Relaxed point defects in Mg2Si (Fm-3m)

Each is one defect in a periodic cell, named by the atoms that it adds and removes. Nearby atoms may have rearranged, and its site needn't be the most stable one. Unless it was free, the lattice is the bulk crystal's, which may come from another functional.

One interstitial Si atom (Mg32Si17, charge -2), relaxed in r2SCAN:
49
Lattice="-6.3377 6.3377 -6.3377 6.3377 6.3377 -6.3377 -6.3377 -6.3377 -6.3377" pbc="T T T"
Si -5.579 6.334 -18.194
Si -3.08 6.337 -15.745
Mg -4.748 4.775 -14.181
Mg -1.54 4.829 -14.211
Mg -4.748 7.9 -14.182
Si -3.178 3.218 -12.644
Si -3.175 9.46 -12.646
Mg -1.413 1.556 -11.249
Mg -1.412 11.119 -11.245
Mg -7.84 -1.55 -11.097
Mg -4.704 -1.559 -11.115
Mg -7.842 1.55 -11.098
Mg -4.703 1.558 -11.115
Mg -4.77 4.771 -11.029
Mg -1.623 4.774 -11.048
Mg -4.768 7.906 -11.029
Mg -1.622 7.903 -11.048
Mg 1.877 1.896 -10.784
Mg 1.882 10.773 -10.783
Si -3.103 -0.001 -9.573
Si -6.319 -3.104 -9.549
Si -6.318 3.104 -9.548
Si -0.019 3.234 -9.468
Si -0.019 9.442 -9.467
Si -3.235 6.338 -9.442
Mg -8.218 -4.437 -8.233
Mg -8.214 4.443 -8.232
Mg -4.716 -1.565 -7.968
Mg -1.57 -1.568 -7.987
Mg -4.715 1.564 -7.968
Mg -1.568 1.567 -7.987
Mg -7.875 1.51 -7.874
Mg -1.634 4.78 -7.901
Mg 1.504 4.788 -7.918
Mg -1.633 7.897 -7.901
Mg 1.503 7.889 -7.919
Mg -4.926 -4.78 -7.77
Mg -4.925 4.782 -7.766
Si -3.162 -3.122 -6.371
Si -3.16 3.12 -6.372
Si -6.338 0 -6.339
Si 0 0 -6.339
Si 0 6.338 -6.339
Mg -1.59 -1.562 -4.834
Mg -4.8 -1.51 -4.804
Mg -4.798 1.509 -4.806
Mg -1.59 1.563 -4.835
Si -3.258 0.002 -3.272
Si -0.758 0.005 -0.819

One interstitial Si atom (Mg32Si17, charge -1, atomic moments summing to 0.3 μB), relaxed in r2SCAN:
49
Lattice="-6.3377 6.3377 -6.3377 6.3377 6.3377 -6.3377 -6.3377 -6.3377 -6.3377" pbc="T T T"
Si -5.695 6.333 -18.115
Mg -7.909 4.763 -14.318
Mg -4.753 4.766 -14.183
Mg -4.753 7.909 -14.185
Si -3.174 9.47 -12.651
Si -3.176 3.207 -12.649
Mg -1.44 1.592 -11.215
Mg -1.441 11.082 -11.209
Mg -7.843 -1.551 -11.102
Mg -4.714 -1.559 -11.114
Mg -7.844 1.55 -11.102
Mg -4.713 1.559 -11.114
Mg -1.618 4.774 -11.05
Mg 1.536 4.825 -11.133
Mg 1.537 7.849 -11.134
Mg -1.617 7.903 -11.051
Mg -4.767 4.763 -11.035
Mg 1.865 1.9 -10.784
Mg 1.869 10.771 -10.783
Si -6.321 -3.098 -9.558
Si -3.109 0 -9.566
Si -6.32 3.098 -9.557
Si -0.018 3.24 -9.459
Si -3.228 6.338 -9.45
Si -0.017 9.436 -9.458
Si -9.418 0 -9.422
Mg -8.206 -4.433 -8.232
Mg -8.202 4.439 -8.232
Mg -4.72 -1.565 -7.965
Mg -4.72 1.564 -7.966
Mg -1.571 1.574 -7.981
Mg -7.875 -1.511 -7.882
Mg -7.873 1.513 -7.883
Mg -1.625 4.779 -7.902
Mg 1.506 4.788 -7.914
Mg -1.624 7.897 -7.902
Mg 1.505 7.889 -7.914
Mg -4.896 -4.744 -7.806
Mg -4.897 4.746 -7.801
Si -3.164 -3.132 -6.365
Si -3.162 3.131 -6.367
Si -6.338 0 -6.339
Si 0 0 -6.339
Si 0 6.338 -6.339
Mg -1.584 -1.571 -4.831
Mg -1.584 1.572 -4.833
Mg 1.571 1.575 -4.698
Si -3.257 0.001 -3.256
Si -0.642 0.005 -0.899

One interstitial Mg atom (Mg73Si36, charge +2), relaxed in r2SCAN:
109
Lattice="0 -6.3377 12.6755 12.6755 0 6.3377 -6.3377 12.6755 0" pbc="T T T"
Mg 1.584 1.584 1.593
Mg -1.59 4.744 1.587
Mg -1.573 7.913 1.6
Mg -4.764 11.102 1.598
Si 3.171 -0.009 3.166
Si -0.003 3.169 3.176
Si -3.169 6.338 3.168
Si -0.01 9.507 3.164
Mg 1.598 -1.603 4.744
Mg -1.575 1.573 4.739
Mg 1.594 1.586 4.747
Mg -1.57 4.767 4.739
Mg -1.591 7.931 4.749
Mg 1.594 7.938 4.737
Mg 4.757 1.576 4.758
Mg 7.922 1.579 4.757
Mg 4.749 4.745 4.753
Mg 1.593 4.75 4.751
Mg -4.749 7.931 4.75
Mg 4.74 7.909 4.762
Mg -1.581 11.092 4.761
Mg 1.576 11.092 4.753
Si 0.029 -0.028 6.311
Si 6.338 0 6.337
Si 3.166 3.166 6.344
Si 9.505 3.176 6.327
Si 0.026 6.367 6.31
Si -3.169 9.5 6.348
Si 3.17 9.509 6.332
Si 12.646 0.027 6.364
Si -3.167 3.172 6.415
Si 6.311 6.309 6.365
Mg -1.489 1.495 7.828
Mg -1.495 4.846 7.828
Mg 1.596 -1.587 7.928
Mg 4.753 -1.579 7.918
Mg 7.917 -1.576 7.917
Mg 1.599 1.574 7.911
Mg 4.761 1.582 7.922
Mg 7.918 1.583 7.914
Mg 11.076 1.602 7.93
Mg 4.743 4.737 7.937
Mg 7.928 4.744 7.926
Mg 1.596 4.766 7.913
Mg -4.766 7.934 7.911
Mg -1.573 7.939 7.914
Mg 1.588 7.93 7.922
Mg 4.743 7.924 7.924
Mg 7.906 7.907 7.936
Mg 4.743 11.089 7.928
Si 0 -3.169 9.506
Si 3.163 0.01 9.505
Si 9.504 0.009 9.509
Mg -3.166 3.168 9.507
Si -0.083 3.171 9.508
Si 6.347 3.168 9.512
Si -3.171 6.256 9.509
Si 3.158 6.333 9.507
Si -0.007 9.503 9.503
Si 6.339 9.505 9.5
Mg 1.571 -4.74 11.106
Mg -1.573 -1.597 11.101
Mg 1.591 -1.591 11.087
Mg 4.737 -1.593 11.076
Mg 7.922 -1.591 11.08
Mg 11.09 -1.585 11.082
Mg 1.598 1.575 11.102
Mg 4.748 1.588 11.079
Mg 7.914 1.576 11.075
Mg 1.595 4.766 11.104
Mg 4.749 4.75 11.083
Mg 7.91 4.762 11.075
Mg -1.575 7.933 11.101
Mg 1.587 7.933 11.09
Mg 4.74 7.931 11.078
Mg -1.495 1.491 11.184
Mg -4.85 4.84 11.183
Mg -1.494 4.846 11.187
Si 6.309 -0.027 12.646
Si -3.172 3.165 12.597
Si 6.31 6.364 12.648
Si 3.166 -3.179 12.672
Si 9.508 -3.159 12.678
Si 0.027 -0.028 12.703
Si 3.168 3.169 12.675
Si 0.027 6.365 12.705
Mg 7.912 -1.595 14.249
Mg 11.103 -1.599 14.244
Mg 7.83 1.492 14.164
Mg 4.74 1.572 14.246
Mg 4.738 4.762 14.248
Mg 7.832 4.845 14.168
Mg 4.752 -4.747 14.27
Mg 7.937 -4.745 14.274
Mg 1.597 -1.594 14.273
Mg 4.75 -1.596 14.26
Mg 1.588 1.587 14.268
Mg 1.588 4.749 14.271
Mg -1.577 4.761 14.276
Mg 4.746 7.927 14.264
Si 6.343 -3.166 15.848
Si 3.178 0.004 15.843
Si 9.508 0.082 15.842
Si 6.417 3.167 15.842
Si 3.173 6.327 15.846
Mg 11.079 -4.752 17.423
Mg 7.909 -1.602 17.436
Mg 4.738 4.763 17.44
Mg 7.831 1.492 17.521

One Mg vacancy (Mg71Si36, charge -2), relaxed in r2SCAN:
107
Lattice="0 -6.3377 12.6755 12.6755 0 6.3377 -6.3377 12.6755 0" pbc="T T T"
Mg -1.582 4.753 1.619
Mg -1.585 7.92 1.576
Mg -4.753 11.301 1.588
Si 3.24 -0.072 3.24
Si -0.065 3.24 3.237
Si -3.191 6.366 3.174
Si 0.018 9.474 3.168
Mg 1.589 1.586 4.545
Mg 4.757 1.547 4.747
Mg 1.553 4.746 4.748
Mg 4.751 4.746 4.738
Mg 1.592 7.899 4.749
Mg 4.745 7.898 4.743
Mg 1.583 11.078 4.75
Mg 1.618 -1.581 4.757
Mg -1.575 1.62 4.752
Mg 7.927 1.594 4.753
Mg -1.602 4.777 4.778
Mg -4.764 7.94 4.767
Mg -1.588 7.92 4.764
Mg -1.56 11.068 4.778
Si 0.008 0.007 6.322
Si 3.17 3.169 6.31
Si 9.527 3.168 6.344
Si 6.345 6.346 6.341
Si 3.16 9.482 6.331
Si 6.37 0.002 6.357
Si -0.004 6.35 6.363
Si -3.17 9.487 6.371
Mg 1.577 -1.581 7.926
Mg 4.762 -1.584 7.923
Mg 7.946 -1.579 7.929
Mg -1.58 1.581 7.917
Mg 1.593 1.588 7.862
Mg 4.767 1.598 7.905
Mg 7.984 1.584 7.925
Mg 11.305 1.589 7.923
Mg 1.589 4.75 7.913
Mg -1.594 4.758 7.941
Mg 4.752 4.753 7.904
Mg 7.935 4.77 7.917
Mg -1.586 7.917 7.948
Mg 1.579 7.927 7.916
Mg 4.76 7.934 7.927
Mg 7.917 7.98 7.932
Mg 4.76 11.096 7.891
Mg -4.755 7.917 7.983
Si 0.002 -3.175 9.527
Si 3.174 0.024 9.478
Si 9.537 0.013 9.505
Si 0.002 3.163 9.499
Si 6.349 3.176 9.5
Si -3.181 6.339 9.536
Si 3.171 6.337 9.507
Si 0.02 9.511 9.499
Si 6.337 9.534 9.509
Mg -1.575 -1.591 11.1
Mg 1.618 -1.588 11.089
Mg 4.777 -1.562 11.072
Mg 7.941 -1.577 11.084
Mg 11.101 -1.567 11.088
Mg -1.586 1.582 11.1
Mg 1.579 1.576 11.077
Mg 4.759 1.589 11.079
Mg 7.941 1.59 11.091
Mg -4.79 4.753 11.1
Mg -1.599 4.759 11.1
Mg 1.566 4.753 11.089
Mg 4.753 4.757 11.089
Mg 7.916 4.763 11.096
Mg 1.575 7.92 11.097
Mg 4.752 7.938 11.09
Mg -1.592 7.952 11.097
Mg 1.581 -4.752 11.302
Si 3.236 -3.1 12.607
Si 9.499 -3.171 12.681
Si 0.005 -0.02 12.676
Si 6.36 0.017 12.666
Si -3.176 3.186 12.682
Si 3.162 3.158 12.666
Si 9.494 3.178 12.694
Si -0.028 6.338 12.677
Si 6.329 6.344 12.686
Mg 4.753 -1.595 14.223
Mg 1.567 4.742 14.248
Mg 4.544 -4.755 14.261
Mg 7.861 -4.764 14.255
Mg 1.586 -1.79 14.259
Mg 7.918 -1.586 14.266
Mg 11.1 -1.586 14.26
Mg 1.587 1.521 14.258
Mg 4.751 1.569 14.256
Mg 7.917 1.587 14.256
Mg -1.592 4.747 14.294
Mg 4.74 4.745 14.253
Mg 7.918 4.756 14.276
Mg 4.739 7.93 14.272
Si 6.321 -3.178 15.837
Si 3.167 -0.031 15.831
Si 9.505 0.001 15.845
Si 6.326 3.147 15.83
Si 3.139 6.332 15.821
Mg 11.088 -4.79 17.431
Mg 7.922 -1.595 17.429
Mg 7.928 1.592 17.433
Mg 4.733 4.731 17.409
Si 6.267 6.268 18.944
